Relaxed structures: Fm-3m PbTe(111) on Cmc21 Cs2S3(110)

6 cells of PbTe(111) on 2 of Cs2S3(110), with [1-21] along [001]; the film is strained by +0.2% and −3.1% in the plane and +2.0% along its normal. The learned potential PET-MAD placed the film on the substrate, for up to three pairs of terminations. DFT then relaxed up to 6 Å on each side of the interface, with the rest of the substrate held and the rest of the film rigid, and the same atoms of each slab alone.

The interface (24 Cs, 36 Pb, 36 S and 36 Te atoms), relaxed in r2SCAN+rVV10:
132
Lattice="0 7.9851 0 -13.3714 0 0 0 0 56" pbc="T T F"
S -9.717 6.792 7.296
S -3.032 6.792 7.296
Cs -13.045 7.778 7.253
Cs -6.359 7.778 7.253
S -10.871 5.604 8.543
S -4.185 5.604 8.543
Cs -9.907 1.892 9.108
Cs -3.222 1.892 9.108
S -13.249 2.611 9.499
S -6.563 2.611 9.499
S -11.406 6.726 10.216
S -4.72 6.726 10.216
Cs -8.052 5.738 10.373
Cs -1.366 5.738 10.373
S -7.179 1.475 11.136
S -0.494 1.475 11.136
S -8.521 2.646 12.23
S -1.835 2.646 12.23
Cs -11.863 3.948 12.528
Cs -5.177 3.948 12.528
Cs -10.652 7.94 13.377
Cs -3.966 7.94 13.377
S -7.308 6.638 13.675
S -0.622 6.638 13.675
S -8.637 5.485 14.787
S -1.951 5.485 14.787
Cs -7.682 1.725 15.456
Cs -0.997 1.725 15.456
S -11.001 2.646 15.771
S -4.315 2.646 15.771
S -9.228 6.638 16.417
S -2.543 6.638 16.417
Cs -12.546 5.717 16.732
Cs -5.861 5.717 16.732
S -11.592 1.493 17.4
S -4.906 1.493 17.4
S -12.921 2.646 18.513
S -6.235 2.646 18.513
Cs -9.577 3.948 18.811
Cs -2.892 3.948 18.811
Cs -8.366 7.94 19.66
Cs -1.68 7.94 19.66
S -11.645 6.588 20.047
S -5.021 6.613 20.082
S -13.057 5.474 21.111
S -6.383 5.454 21.17
Cs -12.19 1.724 21.704
Cs -5.472 1.718 21.872
S -2.143 2.768 21.887
S -8.795 2.824 21.994
S -0.39 6.71 22.64
S -7.035 6.616 22.778
Cs -3.697 5.744 23.277
Cs -10.411 5.82 23.276
S -9.303 1.397 23.403
S -2.402 1.41 23.436
S -10.713 2.235 24.715
S -3.543 2.357 24.921
Cs -0.449 4.021 24.856
Cs -7.327 3.778 25.185
Pb -4.932 0.194 26.294
Pb -0.426 0.151 26.262
Pb -9.395 0.166 26.477
Te -2.685 6.539 27.548
Te -11.65 6.484 27.675
Te -7.156 6.464 28.017
Te -4.998 2.539 28.083
Te -0.462 2.485 28.143
Te -9.369 2.532 28.213
Pb -11.632 1.113 29.846
Pb -2.728 1.123 29.76
Pb -7.151 1.128 29.856
Pb -0.479 5.135 30.024
Pb -9.341 5.225 29.986
Pb -4.962 5.21 29.981
Te -2.692 3.715 31.745
Te -11.652 3.744 31.756
Te -7.15 3.805 31.759
Te -0.499 7.72 31.831
Te -9.402 7.737 31.887
Te -4.914 7.721 31.878
Pb -9.394 2.372 33.712
Pb -4.937 2.372 33.712
Pb -0.48 2.372 33.712
Pb -11.623 6.364 33.712
Pb -7.166 6.364 33.712
Pb -2.708 6.364 33.712
Te -11.623 1.041 35.628
Te -7.166 1.041 35.628
Te -2.708 1.041 35.628
Te -9.394 5.033 35.628
Te -4.937 5.033 35.628
Te -0.48 5.033 35.628
Pb -11.623 3.703 37.544
Pb -7.166 3.703 37.544
Pb -2.708 3.703 37.544
Pb -9.394 7.695 37.544
Pb -4.937 7.695 37.544
Pb -0.48 7.695 37.544
Te -9.394 2.372 39.46
Te -4.937 2.372 39.46
Te -0.48 2.372 39.46
Te -11.623 6.364 39.46
Te -7.166 6.364 39.46
Te -2.708 6.364 39.46
Pb -11.623 1.041 41.376
Pb -7.166 1.041 41.376
Pb -2.708 1.041 41.376
Pb -9.394 5.033 41.376
Pb -4.937 5.033 41.376
Pb -0.48 5.033 41.376
Te -11.623 3.703 43.291
Te -7.166 3.703 43.291
Te -2.708 3.703 43.291
Te -9.394 7.695 43.291
Te -4.937 7.695 43.291
Te -0.48 7.695 43.291
Pb -11.616 6.298 45.051
Pb -7.159 6.298 45.051
Pb -2.701 6.298 45.051
Pb -9.394 2.266 45.38
Pb -4.937 2.266 45.38
Pb -0.48 2.266 45.38
Te -11.63 0.984 47.154
Te -7.173 0.984 47.154
Te -2.715 0.984 47.154
Te -9.388 4.959 47.208
Te -4.931 4.959 47.208
Te -0.474 4.959 47.208
Pb -11.613 3.514 48.691
Pb -7.156 3.514 48.691
Pb -2.699 3.514 48.691

The strained slab of Fm-3m PbTe(111) alone (36 Pb and 36 Te atoms), relaxed in r2SCAN+rVV10:
72
Lattice="0 7.9851 0 -13.3714 0 0 0 0 35.84" pbc="T T F"
Pb -9.396 7.917 6.911
Pb -4.939 7.917 6.911
Pb -0.482 7.917 6.911
Te -11.625 6.421 8.324
Te -7.168 6.421 8.325
Te -2.711 6.421 8.324
Te -9.397 2.499 8.386
Te -4.94 2.499 8.386
Te -0.483 2.499 8.386
Pb -11.626 1.162 10.139
Pb -7.168 1.162 10.139
Pb -2.711 1.162 10.139
Pb -9.396 5.116 10.454
Pb -4.939 5.116 10.454
Pb -0.482 5.116 10.454
Te -11.625 3.728 12.18
Te -7.168 3.728 12.18
Te -2.711 3.728 12.18
Te -9.397 7.718 12.225
Te -4.94 7.718 12.225
Te -0.483 7.718 12.225
Pb -9.397 2.355 14.101
Pb -4.94 2.355 14.101
Pb -0.483 2.355 14.101
Pb -11.625 6.347 14.101
Pb -7.168 6.347 14.101
Pb -2.711 6.347 14.101
Te -11.625 1.024 16.017
Te -7.168 1.024 16.017
Te -2.711 1.024 16.017
Te -9.397 5.017 16.017
Te -4.94 5.017 16.017
Te -0.483 5.017 16.017
Pb -11.625 3.686 17.933
Pb -7.168 3.686 17.933
Pb -2.711 3.686 17.933
Pb -9.397 7.678 17.933
Pb -4.94 7.678 17.933
Pb -0.483 7.678 17.933
Te -9.397 2.355 19.849
Te -4.94 2.355 19.849
Te -0.483 2.355 19.849
Te -11.625 6.347 19.849
Te -7.168 6.347 19.849
Te -2.711 6.347 19.849
Pb -11.625 1.024 21.765
Pb -7.168 1.024 21.765
Pb -2.711 1.024 21.765
Pb -9.397 5.017 21.765
Pb -4.94 5.017 21.765
Pb -0.483 5.017 21.765
Te -11.625 3.686 23.68
Te -7.168 3.686 23.68
Te -2.711 3.686 23.68
Te -9.397 7.678 23.68
Te -4.94 7.678 23.68
Te -0.483 7.678 23.68
Pb -11.618 6.281 25.44
Pb -7.161 6.281 25.44
Pb -2.704 6.281 25.44
Pb -9.397 2.25 25.769
Pb -4.94 2.25 25.769
Pb -0.483 2.25 25.769
Te -11.632 0.967 27.543
Te -7.175 0.967 27.543
Te -2.718 0.967 27.543
Te -9.391 4.942 27.597
Te -4.934 4.942 27.597
Te -0.476 4.942 27.597
Pb -11.616 3.497 29.08
Pb -7.159 3.497 29.08
Pb -2.701 3.497 29.08
